Relaxed structures from a DFT study of Ir substituting for Al at the asymmetric 52.2° grain boundary (3 -4 0)/(2 -11 10) (Σ75) in CsCl-type IrAl

They can include metastable forms and reference structures, such as a clean host or a free molecule. Learned potentials proposed many of the starting structures, and made any amorphous part.

A form of the boundary (Al147Ir179), relaxed in r2SCAN:
326
Lattice="8.9808 0 -0.0028 -2.9936 14.968 0.0126 -2.2977 -6.4841 33.4295" pbc="T T T"
Ir 4.49 0 0
Ir 7.484 0.004 0.006
Al -0.006 12.864 0.32
Al 2.984 12.865 0.314
Al 5.98 12.858 0.322
Ir -1.506 10.761 0.612
Ir 1.485 10.768 0.597
Ir 4.482 10.759 0.606
Al -0.014 8.671 0.89
Al 2.987 8.671 0.89
Al 5.989 8.67 0.896
Ir 1.495 6.589 1.196
Ir 4.495 6.583 1.202
Ir 7.486 6.589 1.201
Al 0.01 4.503 1.502
Al 2.999 4.497 1.505
Al 6 4.501 1.508
Ir 7.5 2.414 1.75
Ir 1.503 2.405 1.755
Ir 4.502 2.4 1.77
Al 0.013 0.29 2.072
Al 2.978 0.294 2.103
Al 6.01 0.296 2.088
Ir -1.505 13.15 2.398
Ir 1.489 13.168 2.389
Ir 4.487 13.157 2.377
Al -0.021 11.064 2.721
Al 2.966 11.07 2.699
Al 5.986 11.063 2.735
Ir -1.507 8.952 2.99
Ir 1.471 8.96 2.959
Ir 4.483 8.957 2.965
Al 2.997 6.863 3.328
Al -0.002 6.875 3.366
Al 5.981 6.878 3.37
Ir 1.503 4.787 3.571
Ir 4.502 4.789 3.58
Ir 7.504 4.811 3.569
Al 0.026 2.676 3.888
Al 2.997 2.697 3.875
Al 6.034 2.708 3.871
Ir 1.492 0.582 4.121
Ir 4.509 0.6 4.104
Ir 7.522 0.601 4.085
Al 3.011 13.462 4.54
Al -0.026 13.443 4.552
Al -3.028 13.486 4.558
Ir 4.446 11.353 4.733
Ir -1.515 11.336 4.811
Ir 1.455 11.354 4.764
Al 2.952 9.232 4.993
Al 5.964 9.249 5.117
Al -0.059 9.265 5.137
Ir -1.505 7.184 5.44
Ir 1.499 7.154 5.371
Ir 4.478 7.165 5.407
Al 6.02 5.101 5.749
Al 0.07 5.114 5.846
Al 3.003 5.083 5.751
Ir 1.514 2.99 5.908
Ir 4.544 2.998 5.886
Ir 7.571 3.071 5.9
Al 2.979 0.876 6.114
Al 6.131 0.911 6.08
Ir 4.496 -1.101 6.513
Ir 7.485 -1.198 6.571
Ir -1.54 13.685 6.567
Al 5.848 11.633 6.838
Ir 1.541 9.442 7.027
Ir 4.328 9.551 7.016
Al 2.818 11.775 6.996
Ir -1.591 9.529 7.212
Ir 0.129 11.76 7.213
Al 0.186 7.476 7.697
Ir 4.503 5.304 7.793
Ir -1.488 5.51 7.825
Al 5.807 7.462 7.781
Ir 1.324 0.98 7.895
Ir 7.649 1.159 7.936
Ir 1.688 5.449 7.866
Ir 4.611 1.128 7.983
Al 2.928 3.087 8.027
Al 6.188 3.286 7.971
Ir 0.125 3.322 8.298
Ir 3.179 7.685 8.613
Ir 4.342 12.131 8.896
Al 2.374 -1.04 9.01
Ir -1.927 11.881 8.968
Al -0.033 10.197 9.093
Al 5.298 9.8 9.179
Ir 2.504 10.295 9.278
Ir 1.644 13.011 9.335
Ir -0.254 -0.688 9.489
Al 6.177 0.049 9.617
Ir -1.272 7.679 9.701
Ir 4.681 3.267 9.845
Ir 3.145 1.113 10.071
Al 0.668 1.679 10.126
Ir 7.272 2.574 10.208
Al -0.321 4.822 10.19
Ir 2.08 3.816 10.317
Al 3.69 5.795 10.258
Ir 6.255 5.324 10.49
Ir 1.265 6.64 10.665
Ir 5.291 7.876 10.896
Al 2.893 8.566 10.949
Ir -2.034 9.996 10.894
Ir 0.446 9.249 11.233
Ir 4.329 10.721 11.367
Al 1.863 11.418 11.353
Ir -0.537 12.153 11.441
Al -3.061 12.694 11.387
Ir 6.391 -1.481 11.609
Al 3.902 -0.733 11.574
Al -1.155 0.623 11.809
Ir 1.336 -0.075 11.877
Ir 5.295 1.411 11.97
Al 2.764 2.134 12.211
Ir 0.26 2.81 12.325
Al 6.734 3.571 12.346
Ir 4.256 4.205 12.449
Al 1.766 4.924 12.508
Ir -0.691 5.598 12.684
Al 5.822 6.274 12.75
Ir 3.327 6.938 12.878
Al 0.844 7.598 12.983
Ir -1.639 8.342 13.057
Al 4.866 9.024 13.124
Ir 2.365 9.734 13.319
Al -0.145 10.457 13.32
Ir -2.626 11.125 13.438
Al 3.857 11.837 13.55
Ir 4.364 -2.411 13.642
Al 1.852 -1.756 13.675
Ir -0.658 -1.048 13.804
Al 5.837 -0.314 13.822
Ir 3.332 0.356 14.017
Al 0.821 1.055 14.076
Ir -1.676 1.765 14.213
Al 4.817 2.457 14.26
Ir 2.311 3.179 14.456
Al -0.194 3.895 14.525
Ir 6.3 4.568 14.657
Al 3.82 5.254 14.727
Ir 1.335 5.958 14.872
Al -1.169 6.673 14.938
Ir 5.321 7.347 15.068
Al 2.845 8.046 15.142
Ir 0.354 8.748 15.267
Al -2.138 9.429 15.299
Ir 4.35 10.136 15.461
Al 1.851 10.847 15.529
Ir -0.642 11.539 15.623
Al -0.151 -2.737 15.691
Ir 6.325 -2.027 15.823
Al 3.839 -1.331 15.9
Ir 1.336 -0.639 15.992
Al -1.16 0.058 16.067
Ir 5.33 0.757 16.19
Al 2.84 1.452 16.281
Ir 0.34 2.158 16.395
Al -2.151 2.847 16.489
Ir 4.338 3.55 16.61
Al 1.84 4.255 16.717
Ir -0.648 4.934 16.83
Al 5.841 5.637 16.951
Ir 3.35 6.326 17.044
Al 0.849 7.032 17.158
Ir -1.641 7.726 17.249
Al 4.85 8.426 17.372
Ir 2.353 9.123 17.447
Al -0.149 9.815 17.539
Ir -2.635 10.511 17.617
Al 3.841 11.221 17.748
Ir 4.331 -3.055 17.816
Al 1.838 -2.364 17.91
Ir -0.66 -1.652 17.978
Al 5.827 -0.945 18.14
Ir 3.336 -0.264 18.172
Al 0.844 0.438 18.297
Ir -1.631 1.137 18.371
Al 4.858 1.811 18.501
Ir 2.355 2.525 18.568
Al -0.13 3.23 18.712
Ir -2.611 3.916 18.783
Al 3.884 4.589 18.914
Ir 1.378 5.305 18.983
Al -1.127 6.027 19.18
Ir 5.366 6.719 19.226
Al 2.869 7.428 19.363
Ir 0.357 8.128 19.423
Al -2.148 8.798 19.617
Ir 4.348 9.532 19.636
Al 1.837 10.24 19.764
Ir -0.675 10.895 19.797
Al -0.167 -3.353 19.89
Ir 6.316 -2.641 20.001
Al 3.834 -1.974 20.119
Ir 1.325 -1.25 20.121
Al -1.177 -0.541 20.315
Ir 5.328 0.142 20.382
Al 2.845 0.886 20.456
Ir 0.363 1.546 20.561
Al -2.133 2.21 20.69
Ir 4.381 2.886 20.756
Al 1.924 3.56 20.931
Ir -0.566 4.279 20.99
Al -3.045 4.913 21.093
Ir 3.43 5.674 21.114
Al 0.926 6.35 21.228
Ir -1.606 7.073 21.47
Al 4.844 7.861 21.63
Ir 2.353 8.559 21.562
Ir -2.701 9.964 21.83
Al -0.212 9.217 21.865
Ir 4.226 -3.669 21.998
Al 6.75 -4.21 22.052
Al 1.827 -2.934 22.086
Ir -0.639 -2.237 22.073
Ir 3.244 -0.765 22.206
Ir 5.723 -1.512 22.545
Al 0.796 -0.082 22.491
Ir -1.602 0.608 22.543
Ir 2.425 1.844 22.774
Ir -2.566 3.16 22.949
Ir 1.61 4.668 23.122
Al 0 2.689 23.181
Al 4.011 3.662 23.249
Ir -3.583 5.91 23.231
Al 3.021 6.804 23.314
Ir 0.545 7.371 23.368
Ir -0.991 5.217 23.594
Ir 4.962 0.805 23.739
Al -2.488 8.435 23.823
Ir 3.943 9.172 23.951
Ir 2.045 -4.527 24.104
Ir 1.185 -1.811 24.161
Al 3.722 -1.713 24.347
Al -1.608 -1.316 24.26
Al 1.316 9.524 24.429
Ir -0.653 -3.647 24.544
Ir 5.617 -3.398 24.471
Ir 0.51 0.799 24.826
Ir 3.564 5.161 25.141
Al 0.761 5.397 25.412
Al -2.499 5.198 25.469
Ir -3.96 7.325 25.503
Ir -0.922 7.355 25.457
Ir 2.366 7.504 25.544
Ir 2.002 3.035 25.573
Ir 5.178 2.974 25.615
Ir -0.814 3.179 25.646
Al -2.117 1.022 25.658
Al 3.503 1.008 25.743
Ir 3.56 -3.276 26.226
Ir 5.28 -1.045 26.227
Al 0.872 -3.291 26.443
Ir -0.639 -1.067 26.423
Ir 2.149 -0.958 26.412
Al -2.159 -3.149 26.601
Ir 5.23 -5.201 26.872
Ir -0.806 9.585 26.926
Ir -3.795 9.682 26.868
Al 0.71 7.608 27.325
Al -2.441 7.573 27.36
Ir -3.881 5.413 27.539
Ir 2.175 5.494 27.531
Al 3.619 3.37 27.593
Ir -0.855 5.486 27.553
Al -2.331 3.382 27.69
Al 0.686 3.401 27.689
Ir -0.788 1.319 28.032
Ir 5.194 1.299 28
Ir 2.191 1.33 28.069
Al -2.274 -0.765 28.322
Al 3.748 -0.781 28.302
Al 0.738 -0.749 28.446
Ir 5.205 -2.852 28.628
Ir -0.757 -2.869 28.706
Ir 2.234 -2.87 28.675
Al 0.679 -4.979 28.9
Al 3.716 -4.959 28.888
Al 6.717 -5.002 28.882
Ir -0.82 7.884 29.336
Ir 2.198 7.902 29.318
Ir -3.833 7.883 29.354
Al -2.345 5.776 29.568
Al 0.692 5.787 29.564
Al 3.663 5.808 29.551
Ir -3.814 3.672 29.87
Ir -0.812 3.695 29.859
Ir 2.187 3.697 29.868
Al -2.292 1.606 30.069
Al 0.693 1.621 30.111
Al 3.692 1.609 30.074
Ir 5.197 -0.469 30.449
Ir -0.794 -0.474 30.474
Ir 2.218 -0.477 30.481
Al -2.297 -2.579 30.704
Al 0.723 -2.586 30.741
Al 3.711 -2.58 30.718
Ir 5.195 -4.666 31.041
Ir -0.797 -4.673 31.062
Ir 2.2 -4.684 31.05
Al 0.712 8.19 31.336
Al -2.321 8.188 31.351
Al 3.677 8.194 31.367
Ir -3.811 6.07 31.689
Ir -0.812 6.084 31.669
Ir 2.187 6.078 31.684
Al -2.311 3.983 31.931
Al 0.69 3.987 31.935
Al 3.68 3.981 31.938
Ir -3.797 1.895 32.238
Ir -0.806 1.901 32.237
Ir 2.194 1.894 32.244
Al -2.299 -0.186 32.544
Al 0.702 -0.187 32.549
Al 3.704 -0.187 32.549
Ir -0.793 -2.275 32.833
Ir 2.205 -2.284 32.842
Ir 5.195 -2.277 32.828
Al -2.291 -4.375 33.117
Al 0.705 -4.381 33.126
Al 3.695 -4.38 33.12
Ir -3.794 8.48 33.434

A form of the boundary (Al149Ir181), relaxed in r2SCAN:
330
Lattice="8.9808 0 -0.0044 -2.9936 14.968 0.01 -2.8692 -2.4023 33.8925" pbc="T T T"
Ir 1.495 0.001 0.008
Ir 4.49 0 0
Al -0.006 12.892 0.339
Al 2.999 12.89 0.337
Al 5.978 12.895 0.342
Ir -1.506 10.787 0.601
Ir 1.492 10.784 0.602
Ir 4.487 10.786 0.596
Al -0.008 8.681 0.868
Al 2.987 8.683 0.87
Al 5.989 8.683 0.873
Ir 1.495 6.578 1.206
Ir 4.49 6.586 1.188
Ir 7.492 6.586 1.196
Al 0.018 4.475 1.509
Al 2.984 4.476 1.5
Al 5.999 4.484 1.486
Ir 4.48 2.382 1.737
Ir 7.508 2.379 1.74
Ir 1.5 2.375 1.776
Al 5.989 0.281 2.119
Al 0.004 0.292 2.158
Al 2.991 0.289 2.158
Ir -1.496 13.188 2.418
Ir 1.492 13.171 2.416
Ir 4.487 13.175 2.408
Al -0.013 11.103 2.708
Al 2.984 11.103 2.715
Al 5.987 11.107 2.719
Ir -1.489 8.979 2.934
Ir 1.472 8.972 2.931
Ir 4.48 8.976 2.911
Al 0.007 6.847 3.349
Al 2.98 6.847 3.311
Al 6.008 6.869 3.318
Ir 4.497 4.778 3.525
Ir 7.504 4.776 3.542
Ir 1.506 4.736 3.602
Al 5.999 2.639 3.718
Al 0.037 2.656 3.928
Al 2.974 2.656 3.887
Ir 1.496 0.597 4.232
Ir 4.487 0.586 4.171
Ir 7.489 0.575 4.173
Al -3.012 13.517 4.619
Al 2.987 13.522 4.616
Al 0.026 13.522 4.684
Ir -1.486 11.437 4.772
Ir 1.46 11.391 4.772
Ir 4.478 11.409 4.754
Al 2.944 9.261 4.931
Al 5.974 9.282 4.938
Al -0.034 9.261 5.052
Ir 1.514 7.111 5.327
Ir 4.461 7.208 5.328
Ir -1.495 7.17 5.367
Ir 4.624 2.937 5.741
Ir 7.331 2.9 5.735
Al 5.998 5.175 5.655
Al -0.029 5 5.795
Al 3.1 5.055 5.779
Ir 1.595 2.897 6.057
Al -0.214 0.922 6.587
Al 3.287 0.96 6.693
Ir 1.6 13.847 6.704
Ir 4.433 13.772 6.688
Ir -1.507 13.929 6.67
Ir 4.413 9.523 6.874
Ir -1.652 9.552 6.911
Al -2.882 11.785 6.93
Ir 1.55 9.322 6.967
Al 2.828 11.587 6.956
Ir 0.018 11.675 7.213
Ir 6.059 1.254 7.542
Ir 5.864 6.978 7.711
Ir 6.006 4.023 7.849
Ir 1.613 5.061 7.781
Ir 3.339 7.234 7.882
Ir -0.388 3.171 8.018
Ir 3.485 3.298 7.978
Ir -0.962 5.711 8.096
Ir 1.513 1.186 8.47
Al 1.079 7.365 8.571
Ir 4.489 11.772 8.796
Ir -1.08 8.239 8.999
Al 5.51 9.114 8.985
Al 0.488 10.218 9.118
Al -0.491 13.364 9.053
Al 6.487 -0.607 9.194
Ir 2.965 9.613 9.153
Ir -1.882 11.075 9.233
Ir 1.886 12.358 9.292
Al 4.481 5.337 9.448
Ir -2.917 13.856 9.432
Ir 4.024 0.285 9.613
Al 5.567 2.305 9.817
Ir -0.977 1.48 9.864
Al 0.673 3.666 10.149
Ir 3.061 2.942 10.325
Ir 7.061 4.382 10.258
Ir 2.135 5.788 10.464
Al -0.408 6.392 10.587
Ir 6.036 7.127 10.69
Al 3.577 7.832 10.732
Ir 1.026 8.57 10.986
Al -1.483 9.347 11.108
Ir 5.01 10.056 11.171
Al 2.492 10.75 11.243
Al -2.488 12.181 11.335
Ir 0.025 11.423 11.359
Ir 4.009 12.803 11.423
Al 1.513 13.542 11.456
Ir 2.042 -0.772 11.653
Al -0.425 -0.089 11.695
Ir 6.044 0.581 11.831
Al 3.556 1.224 11.937
Ir 1.045 1.991 12.102
Al -1.437 2.667 12.063
Ir 5.059 3.376 12.279
Al 2.563 4.137 12.381
Ir 0.058 4.787 12.482
Al 6.514 5.452 12.509
Ir 4.052 6.192 12.69
Al 1.57 6.863 12.745
Ir -0.956 7.575 12.921
Al 5.529 8.278 12.931
Ir 3.031 8.999 13.101
Al 0.531 9.705 13.179
Ir -1.967 10.412 13.329
Al 4.511 11.122 13.373
Ir 2.03 11.817 13.499
Al -0.472 12.527 13.536
Ir -2.963 13.192 13.667
Al 3.535 13.889 13.698
Ir 4.043 -0.39 13.865
Al 1.543 0.308 13.916
Ir -0.959 0.992 14.058
Al 5.551 1.706 14.085
Ir 3.056 2.394 14.27
Al 0.558 3.073 14.318
Ir -1.923 3.791 14.457
Al 4.56 4.489 14.522
Ir 2.049 5.187 14.674
Al -0.445 5.882 14.754
Ir 6.045 6.588 14.867
Al 3.552 7.282 14.932
Ir 1.05 7.989 15.071
Al -1.454 8.69 15.165
Ir 5.032 9.39 15.272
Al 2.54 10.092 15.353
Ir 0.044 10.795 15.472
Al -2.455 11.493 15.574
Ir 4.038 12.191 15.665
Al 1.545 12.888 15.758
Al -0.452 -0.689 15.941
Ir -0.95 13.583 15.85
Ir 6.038 0.004 16.042
Al 3.551 0.705 16.134
Ir 1.053 1.398 16.243
Al -1.439 2.098 16.331
Ir 5.054 2.797 16.433
Al 2.555 3.491 16.542
Ir 0.06 4.192 16.647
Al -2.435 4.894 16.74
Ir 4.046 5.592 16.839
Al 1.551 6.293 16.946
Ir -0.928 6.974 17.059
Al 5.553 7.671 17.158
Ir 3.058 8.374 17.251
Al 0.563 9.075 17.356
Ir -1.936 9.768 17.465
Al 4.557 10.467 17.567
Ir 2.065 11.168 17.655
Al -0.433 11.861 17.764
Ir -2.92 12.561 17.856
Ir 4.068 -1.017 18.048
Al 3.57 13.254 17.957
Al 1.573 -0.322 18.14
Ir -0.92 0.374 18.233
Al 5.573 1.073 18.324
Ir 3.074 1.77 18.426
Al 0.578 2.473 18.545
Ir -1.914 3.176 18.626
Al 4.572 3.876 18.733
Ir 2.068 4.577 18.827
Al -0.434 5.283 18.966
Ir -2.927 5.978 19.031
Al 3.563 6.683 19.144
Ir 1.069 7.378 19.224
Al -1.442 8.076 19.376
Ir 5.041 8.774 19.442
Al 2.56 9.492 19.58
Ir 0.062 10.171 19.628
Al -2.433 10.86 19.813
Ir 4.077 11.574 19.841
Al 1.575 12.257 19.983
Ir -0.925 12.955 20.033
Al -0.417 -1.324 20.2
Ir 6.081 -0.626 20.231
Al 3.59 0.039 20.362
Ir 1.088 0.748 20.399
Al -1.393 1.443 20.525
Ir 5.085 2.153 20.569
Al 2.587 2.861 20.719
Ir 0.087 3.567 20.797
Al -2.411 4.287 20.967
Ir 4.074 4.991 20.977
Al 1.548 5.703 21.153
Ir -0.934 6.374 21.208
Al -3.396 7.114 21.389
Ir 3.06 7.779 21.416
Al 0.555 8.428 21.517
Ir -1.941 9.189 21.619
Al 4.555 9.898 21.835
Ir 2.073 10.575 21.797
Al -0.438 11.342 21.961
Ir -2.926 11.985 22.067
Al 3.543 12.655 22.203
Ir 1.076 13.337 22.245
Al 1.605 -0.976 22.442
Ir -0.891 -0.238 22.476
Ir 3.093 1.143 22.539
Al 5.606 0.384 22.563
Al 0.626 1.815 22.655
Ir -1.892 2.51 22.727
Al 4.601 3.219 22.79
Ir 2.092 3.996 22.912
Al -0.459 4.734 23.166
Ir -2.918 5.439 23.208
Al 3.526 6.174 23.311
Ir 0.983 6.778 23.434
Ir -3.943 8.183 23.64
Ir 0.057 9.623 23.573
Al 2.445 8.9 23.75
Ir 4.095 11.086 24.034
Al -2.449 10.261 24.081
Ir -0.906 12.28 24.285
Ir 6.035 -1.29 24.466
Al -1.363 7.228 24.45
Ir 1.232 0.207 24.606
Ir 5 1.49 24.665
Ir 0.153 2.953 24.745
Al -3.369 13.173 24.704
Al 3.609 -0.799 24.845
Al 2.63 2.348 24.78
Al -2.392 3.451 24.913
Ir 4.198 4.327 24.9
Ir -1.371 0.794 25.102
Al 2.039 5.2 25.327
Ir 1.605 11.379 25.428
Ir 4.08 6.855 25.802
Ir -0.367 9.267 25.92
Ir 3.506 9.394 25.88
Ir -0.221 5.331 26.016
Ir -2.888 8.543 26.049
Ir 1.505 7.504 26.117
Ir -2.746 5.587 26.187
Ir -2.941 11.312 26.356
Ir 3.1 0.891 26.685
Al 0.29 0.978 26.942
Ir 1.568 3.244 26.931
Al 6 0.781 26.968
Ir -1.295 3.043 27.024
Ir 4.77 3.014 26.987
Ir 4.625 -1.364 27.228
Ir 1.518 -1.281 27.194
Ir -1.315 -1.206 27.21
Al -0.169 11.605 27.205
Al 3.332 11.643 27.311
Ir 1.523 9.669 27.841
Al 0.018 7.511 28.12
Al 3.147 7.566 28.103
Al -2.88 7.39 28.243
Ir -1.506 9.629 28.158
Ir -4.213 9.665 28.163
Ir 4.613 5.395 28.531
Ir -1.343 5.358 28.57
Ir 1.604 5.454 28.571
Al 3.152 3.304 28.846
Al -2.856 3.284 28.96
Al 0.174 3.305 28.967
Ir 4.604 1.128 29.127
Ir -1.36 1.157 29.145
Ir 1.658 1.175 29.126
Al 3.092 -0.956 29.214
Al 0.131 -0.956 29.283
Al 6.13 -0.951 29.28
Ir -4.371 11.991 29.725
Ir -1.369 11.98 29.727
Ir 1.622 11.968 29.666
Al 0.144 9.91 30.012
Al 3.081 9.91 29.97
Al -2.881 9.927 30.18
Ir 1.612 7.83 30.296
Ir -4.386 7.79 30.356
Ir -1.379 7.787 30.373
Al 3.111 5.719 30.549
Al -2.89 5.696 30.58
Al 0.138 5.719 30.587
Ir -1.362 3.589 30.987
Ir 1.646 3.593 30.967
Ir 4.607 3.587 30.964
Al -2.869 1.459 31.179
Al 0.134 1.463 31.183
Al 3.131 1.463 31.19
Ir -1.369 -0.61 31.49
Ir 1.626 -0.606 31.482
Ir 4.614 -0.622 31.48
Al 0.127 12.277 31.74
Al 3.114 12.274 31.74
Al -2.871 12.285 31.779
Ir 1.618 10.19 32.122
Ir -4.39 10.187 32.158
Ir -1.362 10.183 32.161
Al -2.881 8.082 32.412
Al 0.134 8.09 32.398
Al 3.1 8.091 32.389
Ir -4.374 5.979 32.703
Ir -1.372 5.98 32.71
Ir 1.623 5.988 32.693
Al -2.871 3.883 33.025
Al 0.131 3.883 33.028
Al 3.126 3.884 33.03
Ir -1.369 1.78 33.303
Ir 1.626 1.782 33.296
Ir 4.624 1.779 33.297
Al -2.86 -0.329 33.556
Al 0.119 -0.325 33.561
Al 3.124 -0.326 33.559
Ir 1.623 12.565 33.89
